Relaxed point defects in DyCuS2 (Pnma)

Each is one defect in a periodic cell, named by the atoms that it adds and removes. Nearby atoms may have rearranged, and its site needn't be the most stable one. Unless it was free, the lattice is the bulk crystal's, which may come from another functional.

One interstitial H atom (Cu16Dy16HS32, charge +1), loosely relaxed in r2SCAN:
65
Lattice="0 7.8844 -6.2385 0 -7.8844 -6.2385 -13.4241 0 0" pbc="T T T"
S -2.744 0.984 -10.957
S -12.916 -0.992 -10.934
S -6.208 -0.989 -10.863
S -9.609 0.977 -10.759
Cu -0.601 -2.959 -10.115
Cu -0.609 0.984 -10.122
Dy -4.884 -2.966 -9.366
Dy -4.875 0.984 -9.286
Dy -8.484 -1.06 -9.239
Dy -8.486 3.024 -9.243
Cu -12.847 -0.995 -8.586
Cu -12.844 2.951 -8.586
S -3.975 -4.935 -7.859
S -7.231 -2.963 -7.793
S -0.519 -2.967 -7.769
S -10.709 -0.977 -7.756
S -3.985 -1.012 -7.819
S -7.234 0.983 -7.803
S -0.522 0.981 -7.777
S -10.707 2.942 -7.756
S -3.984 2.981 -7.817
S -7.234 4.926 -7.796
S -0.517 4.93 -7.769
S -10.698 -4.949 -7.72
Cu -6.073 -4.82 -7.015
Cu -6.109 -0.98 -6.973
Cu -6.109 2.949 -6.974
Cu -6.08 6.785 -7.028
Dy -11.783 -6.901 -6.293
Dy -1.816 -4.923 -6.228
Dy -11.633 -2.963 -6.225
Dy -1.785 -0.989 -6.241
Dy -11.641 0.983 -6.216
Dy -1.785 2.955 -6.241
Dy -11.632 4.928 -6.225
Dy -1.816 6.89 -6.229
Cu -6.554 -6.903 -5.676
H -8.748 -6.911 -5.596
Cu -7.316 -2.954 -5.438
Cu -7.313 0.984 -5.447
Cu -7.317 4.919 -5.44
S -12.917 -4.926 -4.695
S -2.727 -2.951 -4.721
S -12.895 -0.99 -4.689
S -2.728 0.984 -4.739
S -12.896 2.957 -4.689
S -2.727 4.918 -4.722
S -6.209 -4.932 -4.62
S -9.446 -2.983 -4.606
S -6.204 -0.991 -4.641
S -9.448 0.985 -4.624
S -6.204 2.957 -4.641
S -9.446 4.951 -4.605
Cu -0.601 -2.956 -3.875
Cu -0.597 0.983 -3.908
Dy -4.901 0.985 -3.15
Dy -4.884 -2.952 -3.128
Dy -8.537 -0.986 -3.117
Dy -8.537 2.954 -3.116
Cu -12.822 -0.987 -2.35
Cu -12.823 2.95 -2.35
S -3.977 -0.981 -1.622
S -7.239 0.985 -1.587
S -0.584 0.982 -1.568
S -10.697 -0.968 -1.48

One interstitial H atom (Cu16Dy16HS32, charge -1), loosely relaxed in r2SCAN:
65
Lattice="0 7.8844 -6.2385 0 -7.8844 -6.2385 -13.4241 0 0" pbc="T T T"
Cu -8.012 0.132 -12.303
S -12.885 -0.968 -10.92
S -6.183 -0.973 -10.869
S -9.474 1.016 -10.856
S -2.69 1.017 -10.94
Cu -0.583 -2.931 -10.101
Cu -0.554 1.016 -10.105
Dy -8.507 -0.967 -9.358
Dy -4.934 1.023 -9.396
Dy -8.454 3 -9.388
Dy -4.924 -2.907 -9.344
Cu -12.809 -4.898 -8.563
Cu -12.804 -0.952 -8.562
Cu -12.803 2.991 -8.562
S -3.902 -4.848 -7.862
S -3.903 2.945 -7.883
S -7.23 -2.882 -7.796
S -0.472 -2.926 -7.752
S -3.981 -0.931 -7.839
S -7.233 0.989 -7.815
S -0.472 1.018 -7.752
S -7.109 4.784 -7.812
S -0.562 4.925 -7.764
S -10.679 -4.904 -7.717
S -10.672 -0.959 -7.722
S -10.665 2.981 -7.736
Cu -6.005 -4.758 -6.964
Cu -6.004 2.839 -7.006
Cu -6.101 -0.947 -6.943
Cu -5.906 6.6 -6.87
H -8.518 6.793 -6.914
Dy -1.783 -0.956 -6.277
Dy -11.632 4.959 -6.258
Dy -11.626 -6.893 -6.244
Dy -1.776 -4.892 -6.225
Dy -11.551 -2.929 -6.168
Dy -11.55 1.016 -6.179
Dy -1.787 2.976 -6.221
Dy -1.79 6.922 -6.207
Cu -7.313 -2.921 -5.427
Cu -7.318 1 -5.44
Cu -7.33 4.917 -5.426
S -12.874 -4.898 -4.679
S -2.695 -2.909 -4.742
S -12.914 -0.953 -4.727
S -2.714 0.994 -4.739
S -12.885 2.981 -4.681
S -6.157 2.98 -4.665
S -2.714 4.95 -4.704
S -6.137 -4.846 -4.649
S -6.2 -0.941 -4.579
S -9.475 4.944 -4.622
S -9.413 -2.835 -4.514
S -9.419 0.954 -4.526
Cu -0.581 -2.938 -3.884
Cu -0.599 1.028 -3.883
Dy -4.881 -2.931 -3.144
Dy -4.902 1.036 -3.107
Dy -8.488 2.986 -3.111
Dy -8.462 -0.926 -2.765
Cu -13.036 -0.958 -2.395
S -10.929 -0.967 -1.632
S -3.921 -0.949 -1.609
S -7.11 1.243 -1.576
S -0.559 1.039 -1.525

One interstitial H atom (Cu16Dy16HS32, atomic moments summing to 0.8 μB), loosely relaxed in r2SCAN:
65
Lattice="0 7.8844 -6.2385 0 -7.8844 -6.2385 -13.4241 0 0" pbc="T T T"
Cu -7.929 0.16 -12.258
S -12.892 -0.972 -10.914
S -6.19 -0.959 -10.867
S -2.702 1.015 -10.948
S -9.466 0.976 -10.826
Cu -0.589 -2.936 -10.102
Cu -0.573 1.01 -10.104
Dy -4.911 1.045 -9.378
Dy -8.468 3 -9.375
Dy -4.902 -2.925 -9.346
Dy -8.503 -0.984 -9.279
Cu -12.807 -4.903 -8.561
Cu -12.814 -0.957 -8.562
Cu -12.805 2.986 -8.562
S -3.921 -4.877 -7.86
S -3.983 -0.935 -7.851
S -3.948 2.977 -7.851
S -7.211 -2.914 -7.79
S -0.482 -2.934 -7.753
S -7.227 1.004 -7.81
S -0.486 1.016 -7.757
S -7.145 4.865 -7.821
S -0.536 4.937 -7.765
S -10.674 -4.915 -7.715
S -10.69 -0.969 -7.707
S -10.664 2.974 -7.742
Cu -6.027 -4.827 -6.969
Cu -6.103 -0.95 -6.971
Cu -6.065 2.909 -6.994
Cu -5.918 6.654 -6.894
H -8.627 6.933 -6.845
Dy -1.782 -0.963 -6.267
Dy -11.653 -6.879 -6.218
Dy -1.776 -4.9 -6.228
Dy -11.579 -2.945 -6.184
Dy -11.579 1.02 -6.199
Dy -1.786 2.975 -6.231
Dy -11.637 4.928 -6.224
Dy -1.787 6.918 -6.208
Cu -7.337 4.94 -5.454
Cu -7.3 -2.929 -5.429
Cu -7.309 1.009 -5.444
S -12.88 -4.903 -4.674
S -2.693 -2.922 -4.737
S -12.89 -0.961 -4.706
S -2.696 0.995 -4.734
S -12.886 2.979 -4.676
S -2.716 4.939 -4.709
S -6.16 -4.865 -4.645
S -9.42 -2.873 -4.56
S -6.183 -0.94 -4.613
S -9.42 0.99 -4.556
S -6.178 2.989 -4.649
S -9.456 4.964 -4.603
Cu -0.578 -2.939 -3.884
Cu -0.575 1.019 -3.885
Dy -4.876 -2.94 -3.161
Dy -4.855 1.028 -3.139
Dy -8.506 3.007 -3.107
Dy -8.466 -0.934 -2.93
Cu -12.941 -0.97 -2.375
S -10.823 -0.976 -1.565
S -3.924 -0.955 -1.634
S -7.111 1.168 -1.606
S -0.535 1.018 -1.53
